Relaxed structures from a DFT study of SiH2(NEt2)2 adsorbed on Si(111), with one CH3 on each top Si atom

They can include metastable forms and reference structures, such as a clean host or a free molecule. Learned potentials proposed many of the starting structures, and made any amorphous part.

A slab (C20H70N2Si73), relaxed in r2SCAN+rVV10 with the first 36 atoms held:
165
Lattice="13.3149 0 0 -6.6574 11.531 0 0 0 35" pbc="T T F"
H 4.44 0.003 5
H 11.097 0.003 5
H 1.111 1.925 5
H 7.769 1.925 5
H -2.217 3.847 5
H 4.44 3.847 5
H 1.111 5.769 5
H 7.769 5.769 5
H -2.217 7.69 5
H 4.44 7.69 5
H -5.546 9.612 5
H 1.111 9.612 5
Si 4.438 0 6.495
Si 11.096 0 6.495
Si 1.11 1.922 6.495
Si 7.767 1.922 6.495
Si -2.219 3.844 6.495
Si 4.438 3.844 6.495
Si 1.11 5.766 6.495
Si 7.767 5.766 6.495
Si -2.219 7.687 6.495
Si 4.438 7.687 6.495
Si -5.548 9.609 6.495
Si 1.11 9.609 6.495
Si 0 0 7.28
Si 6.657 0 7.28
Si 3.329 1.922 7.28
Si 9.986 1.922 7.28
Si 0 3.844 7.28
Si 6.657 3.844 7.28
Si -3.329 5.766 7.28
Si 3.329 5.766 7.28
Si 0 7.687 7.28
Si 6.657 7.687 7.28
Si -3.329 9.609 7.28
Si 3.329 9.609 7.28
Si 0 0 9.628
Si 6.657 0.001 9.629
Si 3.329 1.922 9.629
Si 9.986 1.923 9.627
Si 0 3.845 9.628
Si 6.657 3.844 9.629
Si -3.329 5.766 9.629
Si 3.33 5.766 9.628
Si 0 7.688 9.628
Si 6.657 7.687 9.629
Si -3.329 9.609 9.628
Si 3.329 9.61 9.628
Si 2.22 0 10.413
Si 8.877 0.002 10.412
Si -1.11 1.923 10.411
Si 5.548 1.923 10.416
Si 2.22 3.845 10.411
Si 8.876 3.845 10.414
Si -1.109 5.767 10.412
Si 5.548 5.765 10.415
Si -4.439 7.688 10.415
Si 2.22 7.688 10.412
Si -1.11 9.61 10.413
Si 5.548 9.61 10.414
Si 8.876 0.001 12.761
Si 5.547 1.923 12.767
Si 12.202 1.922 12.759
Si 2.22 3.842 12.76
Si 8.874 3.844 12.763
Si -1.109 5.766 12.762
Si 5.547 5.764 12.764
Si 2.219 7.687 12.76
Si 8.875 7.687 12.765
Si -1.113 9.61 12.762
Si 5.548 9.609 12.763
Si -4.438 11.529 12.762
Si 1.108 1.92 13.544
Si -2.221 3.845 13.549
Si 1.108 9.611 13.545
Si 4.437 0.001 13.557
Si 11.095 -0.001 13.552
Si 7.767 1.922 13.556
Si 4.436 3.844 13.558
Si 1.111 5.764 13.55
Si 7.766 5.766 13.556
Si -2.22 7.687 13.553
Si 4.438 7.688 13.552
Si -5.548 9.61 13.555
C 1.111 1.928 15.449
C 1.118 9.615 15.449
C 11.095 0.009 15.458
C 7.767 1.923 15.462
C -2.212 3.847 15.454
C 4.431 3.844 15.465
C 1.116 5.77 15.457
C 7.768 5.766 15.462
C -2.212 7.686 15.459
C 4.437 7.681 15.456
C -5.549 9.614 15.462
C -2.218 11.527 15.464
H 10.961 1.024 15.836
H 2.042 1.512 15.84
H 1.014 2.948 15.827
H -1.272 3.442 15.835
H -2.324 4.859 15.848
H 1.059 6.79 15.841
H 3.622 7.068 15.843
H -1.275 7.279 15.843
H 5.373 7.279 15.848
H 0.321 8.985 15.85
H 2.069 9.235 15.826
H -5.662 10.628 15.85
H 0.979 10.623 15.844
H 4.32 1.006 15.86
H 0.283 1.342 15.852
H 6.947 1.318 15.854
H 8.701 1.515 15.854
H 7.653 2.936 15.852
H 3.615 3.232 15.855
H 10.289 3.239 15.853
H 5.367 3.443 15.86
H 4.308 4.855 15.857
H 0.264 5.215 15.855
H 6.949 5.162 15.854
H 2.027 5.315 15.853
H 8.703 5.359 15.851
H 7.655 6.779 15.852
H -3.029 7.081 15.856
H -2.322 8.699 15.852
H 4.314 8.69 15.854
H 6.944 9.011 15.853
H -4.616 9.206 15.854
H -3.033 10.915 15.854
H 3.629 10.925 15.856
H -1.28 11.124 15.85
H 5.379 11.156 15.854
H 0.164 3.818 17.708
H 0.084 7.543 17.737
H 2.281 8.193 17.832
H 11.786 2.008 17.951
H 2.162 2.777 18.059
H -1.174 9.655 18.107
H 2.701 6.537 18.266
C -0.392 3.705 18.649
H 2.883 4.311 18.555
H -1.266 4.36 18.56
C 2.686 7.567 18.629
C -0.32 7.775 18.734
H 0.47 9.806 18.717
H -0.029 1.559 18.754
C -0.864 2.262 18.779
H -1.309 7.308 18.773
H 3.715 7.887 18.807
C 2.592 3.318 18.905
C -0.478 9.285 18.864
H 3.495 2.785 19.212
H 11.909 2.117 19.715
N 0.4 4.171 19.778
N 0.494 7.175 19.781
H -0.864 9.548 19.85
C 1.855 7.682 19.902
C 1.609 3.412 20.068
H 1.837 8.731 20.226
H 1.347 2.396 20.394
Si 0.042 5.684 20.512
H -1.44 5.753 20.584
H 2.345 7.128 20.708
H 2.1 3.885 20.923
H 0.744 5.646 21.819

A slab (C20H70N2Si73), relaxed in r2SCAN+rVV10 with the first 36 atoms held:
165
Lattice="13.3149 0 0 -6.6574 11.531 0 0 0 35" pbc="T T F"
H 4.44 0.003 5
H 11.097 0.003 5
H 1.111 1.925 5
H 7.769 1.925 5
H -2.217 3.847 5
H 4.44 3.847 5
H 1.111 5.769 5
H 7.769 5.769 5
H -2.217 7.69 5
H 4.44 7.69 5
H -5.546 9.612 5
H 1.111 9.612 5
Si 4.438 0 6.495
Si 11.096 0 6.495
Si 1.11 1.922 6.495
Si 7.767 1.922 6.495
Si -2.219 3.844 6.495
Si 4.438 3.844 6.495
Si 1.11 5.766 6.495
Si 7.767 5.766 6.495
Si -2.219 7.687 6.495
Si 4.438 7.687 6.495
Si -5.548 9.609 6.495
Si 1.11 9.609 6.495
Si 0 0 7.28
Si 6.657 0 7.28
Si 3.329 1.922 7.28
Si 9.986 1.922 7.28
Si 0 3.844 7.28
Si 6.657 3.844 7.28
Si -3.329 5.766 7.28
Si 3.329 5.766 7.28
Si 0 7.687 7.28
Si 6.657 7.687 7.28
Si -3.329 9.609 7.28
Si 3.329 9.609 7.28
Si 0.001 0 9.628
Si 6.657 0.001 9.629
Si 3.329 1.922 9.629
Si 9.986 1.923 9.628
Si 0.001 3.845 9.628
Si 6.656 3.845 9.629
Si -3.328 5.766 9.628
Si 3.329 5.767 9.629
Si 0.001 7.689 9.629
Si 6.658 7.687 9.629
Si -3.328 9.609 9.629
Si 3.329 9.609 9.629
Si 2.22 0 10.412
Si 8.877 0.001 10.413
Si -1.109 1.923 10.409
Si 5.548 1.923 10.416
Si 2.22 3.845 10.413
Si 8.875 3.844 10.412
Si -1.109 5.768 10.412
Si 5.548 5.767 10.416
Si -4.438 7.687 10.413
Si 2.219 7.688 10.415
Si -1.109 9.611 10.416
Si 5.548 9.609 10.412
Si 8.877 0 12.763
Si -1.109 1.925 12.757
Si 5.547 1.922 12.767
Si 2.22 3.842 12.763
Si 8.871 3.844 12.761
Si -1.11 5.768 12.761
Si 5.546 5.767 12.767
Si -4.438 7.686 12.762
Si 2.218 7.687 12.766
Si -1.111 9.611 12.767
Si 5.548 9.609 12.762
Si -4.439 11.529 12.761
Si 11.099 0.004 13.546
Si 11.091 3.846 13.542
Si 4.435 0.002 13.558
Si 1.109 1.92 13.55
Si 7.767 1.921 13.556
Si 4.438 3.845 13.557
Si 1.109 5.763 13.555
Si 7.766 5.766 13.555
Si -2.219 7.688 13.555
Si 4.438 7.691 13.558
Si -5.547 9.607 13.551
Si 1.109 9.61 13.554
C -2.215 3.849 15.446
C 4.433 0.005 15.465
C 11.112 0.011 15.451
C 1.111 1.923 15.454
C 7.776 1.918 15.464
C 4.436 3.841 15.463
C 1.111 5.759 15.462
C 7.768 5.766 15.461
C -2.218 7.687 15.461
C 4.439 7.696 15.465
C -5.547 9.612 15.455
C 1.117 9.613 15.461
H 10.978 1.022 15.84
H 2.045 1.519 15.849
H 8.71 1.505 15.848
H 0.998 2.938 15.84
H 10.294 3.232 15.849
H -1.27 3.455 15.822
H -2.337 4.861 15.839
H 2.047 5.351 15.848
H -4.617 9.199 15.849
H 2.055 9.206 15.843
H -5.653 10.625 15.844
H 5.402 11.159 15.835
H 4.321 1.019 15.853
H 0.294 1.321 15.856
H 6.955 1.316 15.858
H 7.668 2.931 15.857
H 3.619 3.23 15.85
H 5.371 3.437 15.855
H 4.314 4.851 15.858
H 0.292 5.149 15.851
H 6.948 5.16 15.851
H 8.702 5.358 15.851
H 0.995 6.769 15.858
H 7.654 6.778 15.852
H -3.037 7.081 15.853
H 3.62 7.091 15.859
H -1.283 7.28 15.85
H 5.374 7.29 15.856
H -2.333 8.7 15.852
H 4.326 8.71 15.853
H 0.301 9.008 15.858
H 6.943 9.017 15.852
H 1.007 10.627 15.85
H -3.047 10.934 15.857
H 3.652 10.92 15.851
H -1.291 11.127 15.858
H -1.165 2.261 17.886
H -0.055 3.614 17.889
H 2.165 3.76 17.988
H -6.34 11.292 17.996
H 4.926 10.327 18.139
H 2.471 10.4 18.152
H 9.751 0.524 18.262
H 2.964 2.229 18.358
C -0.596 2.923 18.548
C 2.57 3.148 18.798
H -2.233 4.316 18.8
C 3.026 11.097 18.783
C 4.418 10.549 19.081
H 3.4 3.699 19.246
Si 0.173 0.414 19.328
N 0.351 2.116 19.306
C -1.572 3.705 19.42
H 4.323 9.59 19.609
H 2.443 11.247 19.694
C 1.503 2.825 19.841
N 5.26 11.475 19.825
H 11.131 3.022 20.011
H -1.046 4.372 20.106
H -5.384 11.496 20.23
H 1.169 3.753 20.322
H 1.946 2.212 20.63
C 11.445 0.331 21.148
H 10.477 0.844 21.074
H 12.144 1.076 21.543
H 3.919 9.98 21.816
C 4.673 10.702 22.131
H 5.627 10.179 22.22
H 4.386 11.068 23.118

A slab (C20H70N2Si73), relaxed in r2SCAN+rVV10 with the first 36 atoms held:
165
Lattice="13.3149 0 0 -6.6574 11.531 0 0 0 35" pbc="T T F"
H 4.44 0.003 5
H 11.097 0.003 5
H 1.111 1.925 5
H 7.769 1.925 5
H -2.217 3.847 5
H 4.44 3.847 5
H 1.111 5.769 5
H 7.769 5.769 5
H -2.217 7.69 5
H 4.44 7.69 5
H -5.546 9.612 5
H 1.111 9.612 5
Si 4.438 0 6.495
Si 11.096 0 6.495
Si 1.11 1.922 6.495
Si 7.767 1.922 6.495
Si -2.219 3.844 6.495
Si 4.438 3.844 6.495
Si 1.11 5.766 6.495
Si 7.767 5.766 6.495
Si -2.219 7.687 6.495
Si 4.438 7.687 6.495
Si -5.548 9.609 6.495
Si 1.11 9.609 6.495
Si 0 0 7.28
Si 6.657 0 7.28
Si 3.329 1.922 7.28
Si 9.986 1.922 7.28
Si 0 3.844 7.28
Si 6.657 3.844 7.28
Si -3.329 5.766 7.28
Si 3.329 5.766 7.28
Si 0 7.687 7.28
Si 6.657 7.687 7.28
Si -3.329 9.609 7.28
Si 3.329 9.609 7.28
Si -0.001 0 9.628
Si 6.658 -0.001 9.628
Si 3.329 1.922 9.628
Si 9.985 1.923 9.628
Si 0 3.844 9.629
Si 6.658 3.845 9.628
Si -3.327 5.767 9.629
Si 3.329 5.767 9.629
Si 0.001 7.687 9.629
Si 6.658 7.688 9.63
Si -3.329 9.609 9.629
Si 3.33 9.608 9.629
Si 2.219 0 10.412
Si 8.878 -0.001 10.412
Si -1.111 1.922 10.412
Si 5.549 1.922 10.41
Si 2.22 3.845 10.411
Si 8.877 3.846 10.412
Si -1.108 5.766 10.416
Si 5.548 5.766 10.415
Si -4.438 7.688 10.416
Si 2.219 7.688 10.416
Si -1.109 9.608 10.413
Si 5.549 9.609 10.416
Si 2.217 0.001 12.761
Si 8.878 -0.001 12.762
Si 5.55 1.919 12.758
Si 12.202 1.922 12.76
Si 2.219 3.844 12.76
Si 8.878 3.848 12.761
Si -1.108 5.766 12.767
Si 5.547 5.764 12.765
Si -4.438 7.688 12.768
Si 2.22 7.688 12.767
Si -1.111 9.608 12.762
Si 5.55 9.608 12.768
Si 4.437 -0.001 13.549
Si 1.106 1.924 13.546
Si 7.771 1.925 13.543
Si 4.439 3.838 13.547
Si 11.097 0 13.555
Si -2.219 3.844 13.555
Si 1.112 5.765 13.558
Si 7.766 5.766 13.556
Si -2.218 7.687 13.557
Si 4.439 7.687 13.557
Si -5.545 9.612 13.559
Si 1.108 9.611 13.554
C 1.108 1.93 15.449
C 7.767 1.92 15.447
C 11.096 0.001 15.461
C 4.44 3.829 15.453
C 11.094 3.843 15.461
C 1.118 5.758 15.467
C 7.765 5.765 15.464
C -2.215 7.693 15.464
C 4.434 7.678 15.463
C -5.541 9.614 15.466
C 1.103 9.611 15.461
C -2.22 11.528 15.452
H 4.314 1.006 15.85
H 0.295 1.322 15.849
H 6.945 1.31 15.824
H 2.045 1.529 15.838
H 8.699 1.511 15.843
H 0.992 2.943 15.839
H 7.646 2.929 15.846
H 3.646 3.189 15.843
H 5.391 3.457 15.84
H 4.288 4.835 15.848
H 3.611 7.07 15.844
H 0.289 8.993 15.845
H -3.032 10.916 15.85
H -1.281 11.129 15.841
H 10.978 1.014 15.851
H 10.273 3.239 15.851
H -1.288 3.435 15.852
H -2.334 4.856 15.851
H 0.293 5.159 15.858
H 6.944 5.161 15.854
H 2.05 5.337 15.85
H 8.699 5.358 15.855
H 1.017 6.77 15.863
H 7.651 6.778 15.854
H -3.034 7.089 15.859
H -1.28 7.287 15.856
H 5.365 7.267 15.858
H -2.328 8.707 15.851
H 4.317 8.688 15.86
H 6.952 9.014 15.86
H -4.607 9.201 15.854
H 2.041 9.215 15.856
H -5.646 10.628 15.857
H 0.973 10.622 15.851
H 3.621 10.924 15.852
H 5.374 11.129 15.852
H 6.506 0.337 17.9
H 5.641 1.859 17.853
H 2.759 1.329 17.967
H 2.575 3.604 18.043
H -0.919 9.764 17.954
H 3.303 5.939 18.143
H 4.73 4.902 18.316
H -2.619 9.59 18.401
C 6.052 1.107 18.537
H 7.94 2.139 18.774
C 3.795 5.209 18.789
C -1.6 9.614 18.795
C 2.884 4.008 19.011
H -1.378 8.637 19.231
N 4.959 0.527 19.306
Si 3.421 1.278 19.3
C 7.126 1.76 19.398
H 1.962 4.345 19.508
H 4.037 5.715 19.726
N 3.52 2.928 19.753
C -1.456 10.723 19.834
H 6.705 2.594 19.961
H 7.552 1.049 20.108
H 2.62 0.423 20.225
H -0.453 10.687 20.275
H -2.159 10.544 20.652
H 4.806 4.022 21.013
C 4.019 3.26 21.083
H 4.506 2.366 21.484
H 2.486 4.669 21.723
H 2.147 2.985 22.137
C 2.939 3.731 22.05
H 3.364 3.9 23.042

A slab (C20H70N2Si73), relaxed in r2SCAN+rVV10 with the first 36 atoms held:
165
Lattice="13.3149 0 0 -6.6574 11.531 0 0 0 35" pbc="T T F"
H 4.44 0.003 5
H 11.097 0.003 5
H 1.111 1.925 5
H 7.769 1.925 5
H -2.217 3.847 5
H 4.44 3.847 5
H 1.111 5.769 5
H 7.769 5.769 5
H -2.217 7.69 5
H 4.44 7.69 5
H -5.546 9.612 5
H 1.111 9.612 5
Si 4.438 0 6.495
Si 11.096 0 6.495
Si 1.11 1.922 6.495
Si 7.767 1.922 6.495
Si -2.219 3.844 6.495
Si 4.438 3.844 6.495
Si 1.11 5.766 6.495
Si 7.767 5.766 6.495
Si -2.219 7.687 6.495
Si 4.438 7.687 6.495
Si -5.548 9.609 6.495
Si 1.11 9.609 6.495
Si 0 0 7.28
Si 6.657 0 7.28
Si 3.329 1.922 7.28
Si 9.986 1.922 7.28
Si 0 3.844 7.28
Si 6.657 3.844 7.28
Si -3.329 5.766 7.28
Si 3.329 5.766 7.28
Si 0 7.687 7.28
Si 6.657 7.687 7.28
Si -3.329 9.609 7.28
Si 3.329 9.609 7.28
Si 0 0 9.629
Si 6.658 0.001 9.628
Si 3.33 1.921 9.628
Si 9.986 1.922 9.629
Si 0.001 3.843 9.628
Si 6.659 3.845 9.629
Si -3.329 5.766 9.629
Si 3.33 5.765 9.629
Si 0.001 7.688 9.627
Si 6.657 7.688 9.629
Si -3.33 9.609 9.628
Si 3.33 9.61 9.629
Si 2.219 0 10.413
Si 8.877 0 10.414
Si -1.109 1.922 10.416
Si 5.55 1.924 10.412
Si 2.22 3.843 10.412
Si 8.877 3.844 10.416
Si -1.109 5.765 10.41
Si 5.548 5.766 10.416
Si -4.439 7.687 10.412
Si 2.221 7.688 10.411
Si -1.11 9.61 10.408
Si 5.549 9.61 10.416
Si 2.218 -0.001 12.763
Si -1.11 1.921 12.767
Si 5.549 1.923 12.761
Si 2.221 3.84 12.761
Si 8.877 3.843 12.767
Si -1.109 5.766 12.758
Si 5.548 5.766 12.767
Si 2.22 7.687 12.759
Si 8.874 7.686 12.761
Si -1.112 9.611 12.755
Si 5.55 9.609 12.768
Si 2.218 11.529 12.764
Si 4.439 0.003 13.547
Si 1.112 5.764 13.544
Si -2.221 7.689 13.544
Si 1.105 9.606 13.547
Si 11.095 -0.001 13.556
Si 1.11 1.921 13.555
Si 7.767 1.921 13.556
Si -2.217 3.845 13.554
Si 4.439 3.844 13.554
Si 7.768 5.766 13.557
Si 4.438 7.689 13.557
Si -5.545 9.609 13.558
C 1.122 5.764 15.449
C -2.218 7.688 15.446
C 4.451 0.006 15.45
C 1.113 1.921 15.462
C 7.775 1.917 15.463
C 4.44 3.842 15.461
C -2.209 3.862 15.461
C 7.773 5.767 15.464
C 4.434 7.691 15.464
C -5.539 9.608 15.464
C 1.101 9.604 15.454
C 4.432 11.528 15.463
H 4.34 1.018 15.845
H 8.719 1.521 15.843
H 5.374 3.431 15.85
H -2.308 4.884 15.834
H 0.31 5.152 15.846
H 2.062 5.366 15.835
H 0.999 6.777 15.838
H -3.03 7.076 15.842
H -1.28 7.287 15.831
H -2.336 8.697 15.846
H 0.253 9.036 15.845
H 2.017 9.158 15.845
H 1.03 10.621 15.844
H 3.613 10.918 15.85
H -1.269 11.128 15.832
H 10.969 1.009 15.855
H 0.291 1.317 15.853
H 6.967 1.297 15.858
H 2.046 1.51 15.851
H 1.002 2.933 15.853
H 7.649 2.926 15.859
H 3.619 3.239 15.853
H 10.28 3.274 15.866
H -1.277 3.449 15.853
H 4.331 4.855 15.852
H 6.956 5.16 15.858
H 8.709 5.365 15.853
H 7.657 6.78 15.855
H 3.617 7.08 15.854
H 5.37 7.29 15.857
H 4.312 8.703 15.853
H 6.96 8.999 15.857
H -4.601 9.207 15.853
H -5.658 10.62 15.855
H -3.017 10.928 15.854
H 5.366 11.124 15.857
H -0.84 6.116 17.876
H 0.065 7.616 17.889
H -3.015 5.623 18.007
H -1.881 9.823 17.959
H -0.03 11.136 18.014
H 9.002 0.18 18.07
H 2.198 9.956 18.263
H -4.023 7.026 18.376
C -0.402 6.87 18.543
C 1.985 10.92 18.731
H 1.42 5.725 18.775
C -3.498 6.175 18.817
C 0.49 11.082 18.974
H 9.077 5.513 19.272
N -1.451 7.526 19.312
Si -1.579 9.233 19.293
C 0.681 6.231 19.403
H 6.968 0.516 19.471
N -0.099 9.982 19.726
H 2.559 10.983 19.658
C -2.481 6.65 19.852
H 1.192 6.99 19.996
H 0.262 5.49 20.086
H -2.715 9.503 20.224
H -2.007 5.782 20.326
H -3.003 7.188 20.647
H 1.518 9.441 20.962
C 0.462 9.727 21.048
H -0.05 8.85 21.458
H 7.552 0.234 21.678
C 0.327 10.896 22.015
H -0.719 11.194 22.115
H 0.703 10.62 23.002

The free adsorbate (C8H22N2Si), relaxed in r2SCAN+rVV10:
33
C8H22N2Si
Si -0.695 0.09 1.151
H -0.082 0.131 2.508
H -2.183 0.137 1.237
C 1.51 1.32 -1.495
C 1.079 1.763 -0.101
N -0.315 1.459 0.198
C -1.293 2.41 -0.306
C -1.414 3.674 0.539
H 1.422 0.236 -1.589
H 0.888 1.779 -2.265
H 2.547 1.601 -1.69
H 1.712 1.268 0.644
H 1.258 2.838 0.022
H -1.039 2.681 -1.339
H -2.266 1.914 -0.351
H -0.458 4.192 0.623
H -1.751 3.425 1.547
H -2.132 4.37 0.098
C 2.225 -2.267 0.614
C 0.807 -2.283 1.178
N -0.099 -1.376 0.491
C -0.574 -1.813 -0.815
C -1.66 -2.882 -0.746
H 2.662 -1.271 0.71
H 2.241 -2.541 -0.442
H 2.861 -2.975 1.149
H 0.412 -3.306 1.148
H 0.837 -2.002 2.233
H -0.958 -0.936 -1.347
H 0.268 -2.178 -1.418
H -1.303 -3.781 -0.241
H -2.526 -2.509 -0.198
H -1.983 -3.171 -1.748
